Relaxed structures from a DFT study of these cases:
- a 2-atom Al cluster on bare monoclinic HfO2(-111)
- a single Al adatom on bare monoclinic HfO2(-111)
- a 3-atom Al cluster on bare monoclinic HfO2(-111)
- a 4-atom Al cluster on bare monoclinic HfO2(-111)
- a 5-atom Al cluster on bare monoclinic HfO2(-111)
- a 6-atom Al cluster on bare monoclinic HfO2(-111)

They can include metastable forms and reference structures, such as a clean host or a free molecule. Learned potentials proposed many of the starting structures, and made any amorphous part.

A slab (Al2Hf36O72), relaxed in r2SCAN+rVV10 with the first 36 atoms held:
110
Lattice="11.8704 0 0 -4.9449 11.0328 0 0 0 27.3" pbc="T T F"
O 7.924 3.174 2
O 2.319 6.852 2
O -3.286 10.529 2
O 10.59 0.416 2.448
O 4.985 4.093 2.448
O -0.62 7.771 2.448
O 4.385 0.5 2.553
O -1.22 4.177 2.553
O 5.045 7.855 2.553
O 8.164 0.628 2.949
Hf 9.442 2.306 2.904
O 2.559 4.306 2.949
Hf 3.837 5.984 2.904
O -3.046 7.983 2.949
Hf -1.768 9.662 2.904
O 1.771 1.988 3.136
O 8.036 5.665 3.136
O 2.431 9.343 3.136
Hf 3.79 2.556 3.16
Hf -1.815 6.234 3.16
Hf 4.451 9.911 3.16
Hf 6.25 0.095 3.445
Hf 0.579 0.316 3.425
Hf 0.645 3.772 3.445
Hf 6.844 3.994 3.425
Hf 6.91 7.45 3.445
Hf 1.239 7.671 3.425
O 5.826 2.098 3.943
O 0.221 5.776 3.943
O 6.486 9.454 3.943
O -0.571 2.208 4.154
O 5.695 5.886 4.154
O 0.09 9.564 4.154
O 8.513 3.06 4.492
O 2.908 6.738 4.492
O -2.697 10.416 4.492
O 3.732 2.905 5.13
O -1.864 6.575 5.131
O 4.403 10.251 5.128
O 6.636 0.175 5.496
O 1.04 3.863 5.504
O 7.294 7.538 5.5
O 0.23 0.267 5.734
O 6.492 3.95 5.733
O 0.886 7.612 5.737
Hf 5.476 2.035 6.04
Hf -0.117 5.697 6.034
Hf 6.149 9.383 6.033
O 4.213 0.426 6.18
O -1.389 4.108 6.18
O 4.867 7.793 6.199
Hf -0.28 2.247 6.274
Hf 5.973 5.927 6.298
Hf 0.373 9.597 6.269
Hf 8.541 3.536 6.485
Hf 2.932 7.214 6.495
Hf -2.668 10.898 6.499
O 9.651 1.673 6.579
O 4.034 5.36 6.598
O -1.567 9.024 6.574
Hf 8.372 0.083 6.726
Hf -2.837 7.439 6.736
Hf 2.79 3.742 6.769
O 8.038 5.514 7.035
O 2.422 9.191 7.037
O 1.76 1.84 7.057
O 7.232 1.924 7.252
O 1.615 5.597 7.304
O -3.99 9.274 7.277
O 4.499 2.86 7.638
O -1.101 6.551 7.647
O 5.179 10.244 7.645
O -0.254 2.752 8.28
O 6.043 6.442 8.291
O 0.394 10.084 8.276
O 8.84 3.585 8.608
O 3.225 7.261 8.65
O -2.379 10.91 8.609
O 8.022 0.026 8.802
O -3.188 7.359 8.834
O 2.445 3.682 8.882
Hf 7.594 2.009 9.301
Hf 7.68 5.423 9.259
Hf 1.983 5.688 9.339
Hf 2.047 9.16 9.324
Hf -3.595 9.365 9.323
Hf 1.407 1.789 9.351
O 6.474 3.779 9.448
O 0.218 0.122 9.594
Hf -1.158 6.906 9.614
O 0.865 7.473 9.592
Hf 5.122 10.645 9.605
Hf 4.457 3.148 9.7
O 5.701 1.444 9.819
Hf -1.191 3.483 9.871
O 0.088 5.166 9.863
Hf 5.016 7.316 9.856
O 6.379 8.84 9.891
Hf -0.543 10.811 9.881
O 9.476 1.615 10.197
O 3.894 5.298 10.247
O -1.74 8.948 10.223
O 3.247 1.613 10.346
O -2.36 5.366 10.31
O 3.916 9.129 10.268
O 0.318 2.599 10.771
O 6.482 6.067 10.793
O 0.983 9.942 10.77
Al 5.146 5.15 11.775
Al 5.265 7.526 13.05

A slab (Al2Hf36O72), relaxed in PBEsol with the first 36 atoms held:
110
Lattice="11.8704 0 0 -4.9449 11.0328 0 0 0 27.3" pbc="T T F"
O 7.924 3.174 2
O 2.319 6.852 2
O -3.286 10.529 2
O 10.59 0.416 2.448
O 4.985 4.093 2.448
O -0.62 7.771 2.448
O 4.385 0.5 2.553
O -1.22 4.177 2.553
O 5.045 7.855 2.553
O 8.164 0.628 2.949
Hf 9.442 2.306 2.904
O 2.559 4.306 2.949
Hf 3.837 5.984 2.904
O -3.046 7.983 2.949
Hf -1.768 9.662 2.904
O 1.771 1.988 3.136
O 8.036 5.665 3.136
O 2.431 9.343 3.136
Hf 3.79 2.556 3.16
Hf -1.815 6.234 3.16
Hf 4.451 9.911 3.16
Hf 6.25 0.095 3.445
Hf 0.579 0.316 3.425
Hf 0.645 3.772 3.445
Hf 6.844 3.994 3.425
Hf 6.91 7.45 3.445
Hf 1.239 7.671 3.425
O 5.826 2.098 3.943
O 0.221 5.776 3.943
O 6.486 9.454 3.943
O -0.571 2.208 4.154
O 5.695 5.886 4.154
O 0.09 9.564 4.154
O 8.513 3.06 4.492
O 2.908 6.738 4.492
O -2.697 10.416 4.492
O 3.725 2.892 5.137
O -1.86 6.568 5.122
O 4.391 10.24 5.132
O 6.632 0.179 5.501
O 1.033 3.846 5.499
O 7.291 7.538 5.491
O 0.226 0.262 5.728
O 6.501 3.944 5.739
O 0.891 7.613 5.734
Hf 5.463 2.03 6.038
Hf -0.099 5.685 6.033
Hf 6.136 9.37 6.025
O 4.212 0.426 6.207
O -1.389 4.102 6.213
O 4.87 7.783 6.232
Hf -0.279 2.241 6.269
Hf 5.978 5.929 6.292
Hf 0.382 9.592 6.27
Hf 8.534 3.516 6.472
Hf 2.917 7.184 6.514
Hf -2.679 10.897 6.497
O 9.63 1.671 6.568
O 4.045 5.355 6.563
O -1.567 9.031 6.555
Hf 8.361 0.078 6.745
Hf -2.824 7.448 6.709
Hf 2.78 3.769 6.79
O 8.075 5.511 7.013
O 1.742 1.84 7.065
O 2.425 9.181 7.056
O 7.209 1.923 7.29
O 1.631 5.582 7.279
O -3.997 9.263 7.267
O -1.092 6.572 7.616
O 5.177 10.256 7.635
O 4.52 2.896 7.652
O -0.314 2.677 8.287
O 6.081 6.378 8.283
O 0.386 10.028 8.282
O 8.713 3.59 8.625
O -2.406 10.89 8.592
O 3.218 7.244 8.677
O 8.017 0.012 8.828
O -3.164 7.345 8.814
O 2.402 3.644 8.88
Hf 7.769 5.461 9.207
Hf 2.059 9.12 9.345
Hf -3.608 9.351 9.314
Hf 1.372 1.765 9.352
Hf 7.595 1.984 9.352
Hf 1.994 5.667 9.464
Hf -1.129 6.892 9.581
O 0.854 7.455 9.603
Hf 5.124 10.605 9.594
O 0.215 0.096 9.652
Hf 4.374 3.074 9.69
O 0.057 5.131 9.747
O 5.67 1.442 9.758
O 4.284 5.179 9.812
O 6.362 8.831 9.844
Hf -1.197 3.465 9.869
Hf 5.001 7.259 9.855
Hf -0.559 10.757 9.869
O 6.588 3.788 10.113
O 9.452 1.605 10.209
O -1.745 8.942 10.212
O 3.203 1.537 10.338
O -2.332 5.359 10.297
O 3.936 9.102 10.284
O 0.281 2.591 10.777
O 6.726 6.294 10.784
O 0.981 9.941 10.774
Al 5.822 4.918 11.429
Al 3.431 5.32 11.811

A slab (Al2Hf36O72), relaxed in rev-vdW-DF2 with the first 36 atoms held:
110
Lattice="11.8704 0 0 -4.9449 11.0328 0 0 0 27.3" pbc="T T F"
O 7.924 3.174 2
O 2.319 6.852 2
O -3.286 10.529 2
O 10.59 0.416 2.448
O 4.985 4.093 2.448
O -0.62 7.771 2.448
O 4.385 0.5 2.553
O -1.22 4.177 2.553
O 5.045 7.855 2.553
O 8.164 0.628 2.949
Hf 9.442 2.306 2.904
O 2.559 4.306 2.949
Hf 3.837 5.984 2.904
O -3.046 7.983 2.949
Hf -1.768 9.662 2.904
O 1.771 1.988 3.136
O 8.036 5.665 3.136
O 2.431 9.343 3.136
Hf 3.79 2.556 3.16
Hf -1.815 6.234 3.16
Hf 4.451 9.911 3.16
Hf 6.25 0.095 3.445
Hf 0.579 0.316 3.425
Hf 0.645 3.772 3.445
Hf 6.844 3.994 3.425
Hf 6.91 7.45 3.445
Hf 1.239 7.671 3.425
O 5.826 2.098 3.943
O 0.221 5.776 3.943
O 6.486 9.454 3.943
O -0.571 2.208 4.154
O 5.695 5.886 4.154
O 0.09 9.564 4.154
O 8.513 3.06 4.492
O 2.908 6.738 4.492
O -2.697 10.416 4.492
O -1.865 6.566 5.137
O 4.388 10.24 5.147
O 3.72 2.891 5.152
O 6.636 0.18 5.514
O 1.037 3.849 5.515
O 7.295 7.538 5.505
O 0.222 0.259 5.749
O 6.496 3.941 5.756
O 0.887 7.611 5.754
Hf 6.137 9.373 6.047
Hf 5.465 2.032 6.059
Hf -0.1 5.689 6.056
O 4.211 0.425 6.232
O -1.39 4.1 6.243
Hf -0.28 2.24 6.296
Hf 5.978 5.926 6.316
O 4.869 7.781 6.258
Hf 0.38 9.592 6.296
Hf 8.53 3.509 6.492
Hf 2.915 7.181 6.536
Hf -2.683 10.89 6.519
O 9.629 1.665 6.587
O 4.04 5.348 6.582
O -1.571 9.026 6.571
Hf -2.827 7.438 6.739
Hf 8.36 0.068 6.773
Hf 2.775 3.758 6.817
O 8.073 5.506 7.042
O 1.744 1.836 7.093
O 2.423 9.178 7.084
O 7.203 1.917 7.326
O 1.623 5.578 7.322
O -4.004 9.256 7.308
O 4.527 2.893 7.694
O -1.09 6.566 7.659
O 5.185 10.254 7.679
O -0.33 2.644 8.337
O 6.065 6.345 8.329
O 0.374 10.007 8.329
O -2.404 10.885 8.63
O 8.713 3.583 8.662
O 3.218 7.247 8.715
O 8.017 0.004 8.87
O 2.397 3.631 8.925
O -3.17 7.333 8.86
Hf 7.755 5.449 9.261
Hf 1.371 1.758 9.411
Hf 7.589 1.976 9.405
Hf 2.055 9.116 9.404
Hf -3.611 9.341 9.369
Hf 2.001 5.658 9.514
Hf -1.133 6.878 9.641
O 0.215 0.087 9.725
Hf 4.378 3.076 9.74
O 0.853 7.448 9.678
Hf 5.12 10.597 9.655
O 5.667 1.43 9.8
O 0.051 5.114 9.783
Hf -1.204 3.455 9.935
O 4.243 5.177 9.877
Hf 4.994 7.246 9.921
O 6.359 8.813 9.896
Hf -0.568 10.749 9.932
O 6.578 3.78 10.181
O 9.441 1.597 10.288
O -1.756 8.933 10.289
O 3.203 1.532 10.413
O -2.344 5.346 10.376
O 3.928 9.098 10.365
O 0.287 2.588 10.849
O 0.985 9.943 10.845
O 6.721 6.281 10.858
Al 5.859 4.903 11.571
Al 3.422 5.345 11.904

A slab (Al2Hf36O72), relaxed in PBEsol with the first 36 atoms held:
110
Lattice="11.8704 0 0 -4.9449 11.0328 0 0 0 27.3" pbc="T T F"
O 7.924 3.174 2
O 2.319 6.852 2
O -3.286 10.529 2
O 10.59 0.416 2.448
O 4.985 4.093 2.448
O -0.62 7.771 2.448
O 4.385 0.5 2.553
O -1.22 4.177 2.553
O 5.045 7.855 2.553
O 8.164 0.628 2.949
Hf 9.442 2.306 2.904
O 2.559 4.306 2.949
Hf 3.837 5.984 2.904
O -3.046 7.983 2.949
Hf -1.768 9.662 2.904
O 1.771 1.988 3.136
O 8.036 5.665 3.136
O 2.431 9.343 3.136
Hf 3.79 2.556 3.16
Hf -1.815 6.234 3.16
Hf 4.451 9.911 3.16
Hf 6.25 0.095 3.445
Hf 0.579 0.316 3.425
Hf 0.645 3.772 3.445
Hf 6.844 3.994 3.425
Hf 6.91 7.45 3.445
Hf 1.239 7.671 3.425
O 5.826 2.098 3.943
O 0.221 5.776 3.943
O 6.486 9.454 3.943
O -0.571 2.208 4.154
O 5.695 5.886 4.154
O 0.09 9.564 4.154
O 8.513 3.06 4.492
O 2.908 6.738 4.492
O -2.697 10.416 4.492
O 3.732 2.893 5.128
O -1.865 6.575 5.129
O 4.396 10.238 5.129
O 6.635 0.176 5.496
O 1.036 3.868 5.501
O 7.29 7.541 5.498
O 0.227 0.261 5.726
O 6.49 3.943 5.734
O 0.891 7.611 5.731
Hf 5.482 2.02 6.023
Hf -0.125 5.698 6.03
Hf 6.144 9.377 6.025
O 4.212 0.421 6.182
O -1.393 4.106 6.176
O 4.868 7.783 6.217
Hf -0.285 2.244 6.269
Hf 5.979 5.927 6.303
Hf 0.374 9.591 6.27
Hf 8.532 3.538 6.487
Hf 2.93 7.204 6.501
Hf -2.674 10.892 6.496
O 9.646 1.672 6.577
O 4.03 5.352 6.593
O -1.565 9.022 6.576
Hf 8.372 0.083 6.733
Hf -2.843 7.435 6.741
Hf 2.772 3.752 6.753
O 1.75 1.835 7.044
O 8.04 5.516 7.022
O 2.423 9.18 7.048
O 7.222 1.925 7.26
O 1.614 5.605 7.308
O -3.992 9.271 7.274
O 4.5 2.852 7.629
O -1.108 6.547 7.638
O 5.184 10.255 7.634
O -0.265 2.761 8.268
O 6.035 6.388 8.298
O 0.403 10.081 8.275
O 8.811 3.586 8.609
O -2.372 10.908 8.603
O 3.232 7.245 8.691
O 8.024 0.026 8.799
O 2.417 3.669 8.835
O -3.195 7.36 8.834
Hf 1.403 1.791 9.335
Hf 7.602 2.003 9.311
Hf 7.652 5.426 9.289
Hf 2.048 9.146 9.331
Hf -3.585 9.369 9.318
Hf 1.998 5.674 9.351
O 0.225 0.131 9.566
Hf 4.458 3.133 9.624
O 6.478 3.76 9.597
Hf -1.158 6.903 9.603
O 0.862 7.463 9.572
Hf 5.129 10.665 9.588
O 5.709 1.424 9.826
Hf -1.192 3.49 9.861
O 0.097 5.165 9.867
Hf 5.03 7.381 9.86
O 6.394 8.886 9.945
Hf -0.538 10.804 9.873
O 9.48 1.619 10.195
O 3.927 5.12 10.2
O -1.737 8.944 10.214
O 3.25 1.619 10.316
O -2.352 5.365 10.295
O 3.926 9.165 10.27
O 0.314 2.599 10.758
O 6.498 6.127 10.795
O 0.973 9.917 10.772
Al 5.06 5.373 11.776
Al 4.892 7.653 13.103

A slab (Al2Hf36O72), relaxed in rev-vdW-DF2 with the first 36 atoms held:
110
Lattice="11.8704 0 0 -4.9449 11.0328 0 0 0 27.3" pbc="T T F"
O 7.924 3.174 2
O 2.319 6.852 2
O -3.286 10.529 2
O 10.59 0.416 2.448
O 4.985 4.093 2.448
O -0.62 7.771 2.448
O 4.385 0.5 2.553
O -1.22 4.177 2.553
O 5.045 7.855 2.553
O 8.164 0.628 2.949
Hf 9.442 2.306 2.904
O 2.559 4.306 2.949
Hf 3.837 5.984 2.904
O -3.046 7.983 2.949
Hf -1.768 9.662 2.904
O 1.771 1.988 3.136
O 8.036 5.665 3.136
O 2.431 9.343 3.136
Hf 3.79 2.556 3.16
Hf -1.815 6.234 3.16
Hf 4.451 9.911 3.16
Hf 6.25 0.095 3.445
Hf 0.579 0.316 3.425
Hf 0.645 3.772 3.445
Hf 6.844 3.994 3.425
Hf 6.91 7.45 3.445
Hf 1.239 7.671 3.425
O 5.826 2.098 3.943
O 0.221 5.776 3.943
O 6.486 9.454 3.943
O -0.571 2.208 4.154
O 5.695 5.886 4.154
O 0.09 9.564 4.154
O 8.513 3.06 4.492
O 2.908 6.738 4.492
O -2.697 10.416 4.492
O 3.731 2.901 5.144
O -1.867 6.578 5.144
O 4.396 10.248 5.143
O 6.639 0.179 5.509
O 1.042 3.868 5.516
O 7.296 7.543 5.511
O 0.225 0.26 5.752
O 6.485 3.94 5.757
O 0.884 7.611 5.752
Hf -0.124 5.699 6.049
Hf 6.145 9.38 6.048
Hf 5.479 2.027 6.051
O 4.207 0.421 6.2
O -1.394 4.103 6.196
O 4.863 7.787 6.224
Hf -0.281 2.247 6.296
Hf 5.979 5.926 6.322
Hf 0.373 9.598 6.293
Hf 8.533 3.529 6.509
Hf 2.926 7.207 6.515
Hf -2.677 10.887 6.522
O 9.649 1.664 6.604
O 4.03 5.352 6.619
O -1.568 9.019 6.601
Hf 8.37 0.073 6.761
Hf 2.778 3.74 6.788
Hf -2.843 7.427 6.768
O 8.046 5.508 7.047
O 1.753 1.834 7.077
O 2.416 9.187 7.066
O 7.219 1.914 7.299
O 1.606 5.598 7.338
O -4.001 9.264 7.317
O 4.502 2.846 7.681
O -1.101 6.54 7.685
O 5.18 10.227 7.687
O -0.265 2.751 8.316
O 6.042 6.401 8.325
O 0.389 10.081 8.321
O 8.832 3.579 8.645
O -2.374 10.908 8.647
O 3.218 7.268 8.699
O 8.024 0.012 8.85
O 2.421 3.669 8.896
O -3.193 7.353 8.878
Hf 7.662 5.426 9.333
Hf 1.407 1.787 9.394
Hf 7.596 1.999 9.361
Hf 1.988 5.68 9.38
Hf 2.04 9.155 9.381
Hf -3.599 9.36 9.376
O 0.211 0.124 9.625
O 6.476 3.764 9.585
O 0.856 7.467 9.645
Hf 4.457 3.162 9.71
Hf -1.163 6.897 9.666
Hf 5.121 10.645 9.658
O 5.707 1.433 9.899
Hf -1.196 3.478 9.927
O 0.093 5.157 9.922
Hf 5.01 7.327 9.904
Hf -0.549 10.811 9.941
O 6.383 8.858 10.013
O 3.928 5.21 10.227
O 9.471 1.608 10.27
O -1.752 8.947 10.291
O 3.245 1.623 10.401
O -2.36 5.358 10.379
O 3.91 9.129 10.371
O 0.317 2.586 10.831
O 0.976 9.923 10.841
O 6.505 6.099 10.852
Al 5.097 5.372 11.904
Al 4.55 7.87 13.066

A slab (Al3Hf36O72, net moment 1 μB), relaxed in r2SCAN+rVV10 with the first 36 atoms held:
111
Lattice="11.8704 0 0 -4.9449 11.0328 0 0 0 27.3" pbc="T T F"
O 7.924 3.174 2
O 2.319 6.852 2
O -3.286 10.529 2
O 10.59 0.416 2.448
O 4.985 4.093 2.448
O -0.62 7.771 2.448
O 4.385 0.5 2.553
O -1.22 4.177 2.553
O 5.045 7.855 2.553
O 8.164 0.628 2.949
Hf 9.442 2.306 2.904
O 2.559 4.306 2.949
Hf 3.837 5.984 2.904
O -3.046 7.983 2.949
Hf -1.768 9.662 2.904
O 1.771 1.988 3.136
O 8.036 5.665 3.136
O 2.431 9.343 3.136
Hf 3.79 2.556 3.16
Hf -1.815 6.234 3.16
Hf 4.451 9.911 3.16
Hf 6.25 0.095 3.445
Hf 0.579 0.316 3.425
Hf 0.645 3.772 3.445
Hf 6.844 3.994 3.425
Hf 6.91 7.45 3.445
Hf 1.239 7.671 3.425
O 5.826 2.098 3.943
O 0.221 5.776 3.943
O 6.486 9.454 3.943
O -0.571 2.208 4.154
O 5.695 5.886 4.154
O 0.09 9.564 4.154
O 8.513 3.06 4.492
O 2.908 6.738 4.492
O -2.697 10.416 4.492
O 3.73 2.895 5.116
O -1.862 6.572 5.128
O 4.388 10.255 5.145
O 6.644 0.175 5.508
O 1.022 3.851 5.498
O 7.3 7.543 5.501
O 0.217 0.256 5.721
O 6.493 3.943 5.744
O 0.894 7.628 5.732
Hf 5.489 2.028 6.045
Hf -0.104 5.697 6.037
Hf 6.128 9.388 6.037
O 4.221 0.41 6.186
O -1.389 4.099 6.233
O 4.869 7.787 6.193
Hf -0.307 2.245 6.258
Hf 5.98 5.938 6.298
Hf 0.385 9.601 6.28
Hf 8.522 3.491 6.496
Hf 2.93 7.21 6.511
Hf -2.66 10.874 6.469
O 9.632 1.665 6.551
O 4.055 5.364 6.58
O -1.567 9.031 6.573
Hf 2.779 3.785 6.728
Hf -2.83 7.441 6.722
Hf 8.353 0.095 6.788
O 1.726 1.821 7.004
O 8.067 5.495 7.026
O 2.425 9.203 7.073
O 7.212 1.926 7.315
O 1.633 5.615 7.268
O -3.986 9.289 7.287
O 4.435 2.817 7.587
O -1.085 6.579 7.617
O 5.172 10.247 7.669
O -0.314 2.633 8.322
O 6.109 6.507 8.275
O 0.395 10.034 8.312
O -2.365 10.97 8.617
O 8.847 3.553 8.655
O 3.243 7.293 8.657
O 2.366 3.626 8.786
O -3.151 7.355 8.822
O 8.023 0.044 8.895
Hf 1.408 1.699 9.143
Hf 7.773 5.428 9.202
Hf 2.111 9.118 9.342
Hf -3.597 9.35 9.335
O 6.384 3.827 9.363
Hf 2.02 5.675 9.418
Hf 7.591 2.051 9.501
O 0.229 0.105 9.64
Hf 4.397 3.176 9.593
Hf -1.105 6.901 9.582
O 0.881 7.458 9.596
Hf 5.135 10.604 9.637
O 4.11 5.229 9.717
O 0.077 5.11 9.752
O 5.615 1.463 9.85
Hf -1.208 3.473 9.901
Hf 5.055 7.188 9.888
O 6.422 8.795 9.941
Hf -0.494 10.753 9.921
O 9.585 1.583 10.223
O -1.736 8.963 10.22
O -2.289 5.372 10.271
O 3.973 9.07 10.309
O 3.036 1.701 10.511
O 0.535 2.672 10.814
O 6.634 6.045 10.791
O 1.01 9.916 10.798
Al 6.456 4.331 11.552
Al 2.108 2.911 11.73
Al 3.755 5.101 11.713

A slab (Al3Hf36O72, net moment 1 μB), relaxed in r2SCAN+rVV10 with the first 36 atoms held:
111
Lattice="11.8704 0 0 -4.9449 11.0328 0 0 0 27.3" pbc="T T F"
O 7.924 3.174 2
O 2.319 6.852 2
O -3.286 10.529 2
O 10.59 0.416 2.448
O 4.985 4.093 2.448
O -0.62 7.771 2.448
O 4.385 0.5 2.553
O -1.22 4.177 2.553
O 5.045 7.855 2.553
O 8.164 0.628 2.949
Hf 9.442 2.306 2.904
O 2.559 4.306 2.949
Hf 3.837 5.984 2.904
O -3.046 7.983 2.949
Hf -1.768 9.662 2.904
O 1.771 1.988 3.136
O 8.036 5.665 3.136
O 2.431 9.343 3.136
Hf 3.79 2.556 3.16
Hf -1.815 6.234 3.16
Hf 4.451 9.911 3.16
Hf 6.25 0.095 3.445
Hf 0.579 0.316 3.425
Hf 0.645 3.772 3.445
Hf 6.844 3.994 3.425
Hf 6.91 7.45 3.445
Hf 1.239 7.671 3.425
O 5.826 2.098 3.943
O 0.221 5.776 3.943
O 6.486 9.454 3.943
O -0.571 2.208 4.154
O 5.695 5.886 4.154
O 0.09 9.564 4.154
O 8.513 3.06 4.492
O 2.908 6.738 4.492
O -2.697 10.416 4.492
O 3.731 2.898 5.114
O -1.861 6.574 5.125
O 4.39 10.257 5.142
O 6.645 0.174 5.506
O 1.023 3.853 5.497
O 7.302 7.543 5.5
O 0.216 0.257 5.721
O 6.493 3.944 5.745
O 0.895 7.629 5.734
Hf 5.491 2.026 6.043
Hf -0.103 5.695 6.035
Hf 6.129 9.388 6.035
O 4.22 0.412 6.178
O -1.389 4.101 6.225
O 4.87 7.789 6.187
Hf -0.306 2.243 6.256
Hf 5.982 5.936 6.298
Hf 0.387 9.599 6.278
Hf 8.522 3.495 6.495
Hf 2.932 7.214 6.51
Hf -2.659 10.878 6.468
O 9.635 1.663 6.555
O 4.058 5.363 6.583
O -1.563 9.029 6.578
Hf 2.782 3.787 6.725
Hf -2.83 7.443 6.72
Hf 8.354 0.097 6.787
O 1.727 1.821 7.002
O 8.069 5.494 7.025
O 2.429 9.202 7.072
O 7.214 1.926 7.312
O 1.636 5.616 7.266
O -3.982 9.29 7.284
O 4.437 2.812 7.588
O -1.085 6.571 7.617
O 5.174 10.244 7.668
O -0.308 2.647 8.318
O 6.113 6.511 8.27
O 0.403 10.05 8.304
O -2.359 10.973 8.614
O 8.849 3.552 8.654
O 3.253 7.294 8.655
O 2.37 3.63 8.781
O -3.149 7.358 8.818
O 8.027 0.047 8.892
Hf 1.414 1.702 9.14
Hf 7.78 5.428 9.203
Hf 2.122 9.119 9.341
Hf -3.59 9.35 9.329
O 6.391 3.83 9.369
Hf 2.025 5.677 9.409
Hf 7.6 2.051 9.501
O 0.233 0.11 9.625
Hf 4.4 3.177 9.591
Hf -1.099 6.904 9.577
O 0.886 7.464 9.571
Hf 5.141 10.608 9.634
O 4.115 5.229 9.721
O 0.088 5.117 9.765
O 5.621 1.465 9.854
Hf -1.2 3.476 9.899
Hf 5.065 7.194 9.885
O 6.431 8.799 9.945
Hf -0.484 10.755 9.914
O 9.594 1.582 10.221
O -1.728 8.963 10.214
O -2.281 5.374 10.263
O 3.98 9.073 10.306
O 3.042 1.705 10.507
O 0.542 2.671 10.811
O 6.642 6.048 10.788
O 1.018 9.911 10.793
Al 6.459 4.331 11.543
Al 2.12 2.902 11.732
Al 3.759 5.099 11.712

A slab (Al3Hf36O72, net moment 1 μB), relaxed in r2SCAN+rVV10 with the first 36 atoms held:
111
Lattice="11.8704 0 0 -4.9449 11.0328 0 0 0 27.3" pbc="T T F"
O 7.924 3.174 2
O 2.319 6.852 2
O -3.286 10.529 2
O 10.59 0.416 2.448
O 4.985 4.093 2.448
O -0.62 7.771 2.448
O 4.385 0.5 2.553
O -1.22 4.177 2.553
O 5.045 7.855 2.553
O 8.164 0.628 2.949
Hf 9.442 2.306 2.904
O 2.559 4.306 2.949
Hf 3.837 5.984 2.904
O -3.046 7.983 2.949
Hf -1.768 9.662 2.904
O 1.771 1.988 3.136
O 8.036 5.665 3.136
O 2.431 9.343 3.136
Hf 3.79 2.556 3.16
Hf -1.815 6.234 3.16
Hf 4.451 9.911 3.16
Hf 6.25 0.095 3.445
Hf 0.579 0.316 3.425
Hf 0.645 3.772 3.445
Hf 6.844 3.994 3.425
Hf 6.91 7.45 3.445
Hf 1.239 7.671 3.425
O 5.826 2.098 3.943
O 0.221 5.776 3.943
O 6.486 9.454 3.943
O -0.571 2.208 4.154
O 5.695 5.886 4.154
O 0.09 9.564 4.154
O 8.513 3.06 4.492
O 2.908 6.738 4.492
O -2.697 10.416 4.492
O 3.727 2.898 5.131
O -1.863 6.576 5.131
O 4.402 10.259 5.13
O 6.636 0.187 5.498
O 1.034 3.842 5.504
O 7.305 7.537 5.499
O 0.23 0.269 5.729
O 6.495 3.949 5.74
O 0.881 7.623 5.735
Hf 5.464 2.04 6.046
Hf -0.102 5.695 6.036
Hf 6.146 9.379 6.03
O 4.207 0.425 6.18
O -1.389 4.102 6.186
O 4.874 7.794 6.189
Hf -0.287 2.248 6.273
Hf 5.974 5.936 6.3
Hf 0.381 9.603 6.274
Hf 8.537 3.526 6.474
Hf 2.924 7.216 6.495
Hf -2.668 10.884 6.486
O 9.643 1.674 6.577
O 4.045 5.37 6.58
O -1.56 9.02 6.595
Hf 8.367 0.08 6.737
Hf -2.829 7.43 6.735
Hf 2.791 3.775 6.779
O 8.047 5.507 7.043
O 2.426 9.206 7.027
O 1.746 1.826 7.071
O 7.217 1.925 7.283
O 1.63 5.606 7.252
O -3.993 9.276 7.277
O 4.501 2.873 7.648
O 5.19 10.25 7.644
O -1.105 6.505 7.661
O -0.281 2.738 8.31
O 6.067 6.446 8.291
O 0.426 10.125 8.273
O 8.832 3.57 8.597
O 3.253 7.332 8.634
O -2.391 10.911 8.6
O 8.052 0.024 8.833
O 2.381 3.664 8.844
O -3.168 7.37 8.832
Hf 7.684 5.438 9.242
Hf 1.483 1.752 9.266
Hf 7.595 2.004 9.332
Hf 2.079 9.146 9.335
Hf -3.606 9.363 9.325
Hf 2.062 5.739 9.373
O 0.83 7.482 9.426
O 6.523 3.783 9.641
Hf -1.143 6.937 9.616
Hf 5.147 10.613 9.605
O 0.232 0.164 9.656
Hf 4.476 3.17 9.713
Hf -1.277 3.462 9.845
O 4.118 5.245 9.758
O 5.726 1.444 9.876
Hf 5 7.247 9.897
O 6.377 8.86 9.872
Hf -0.518 10.802 9.881
O 0.144 5.152 10.101
O 9.511 1.661 10.228
O -2.326 5.335 10.234
O -1.729 8.945 10.208
O 3.25 1.583 10.303
O 3.954 9.123 10.302
O 0.451 2.725 10.827
O 6.656 6.282 10.818
O 0.98 9.901 10.774
Al 1.072 4.254 11.628
Al 3.654 5.211 11.713
Al 6.402 5.493 12.457
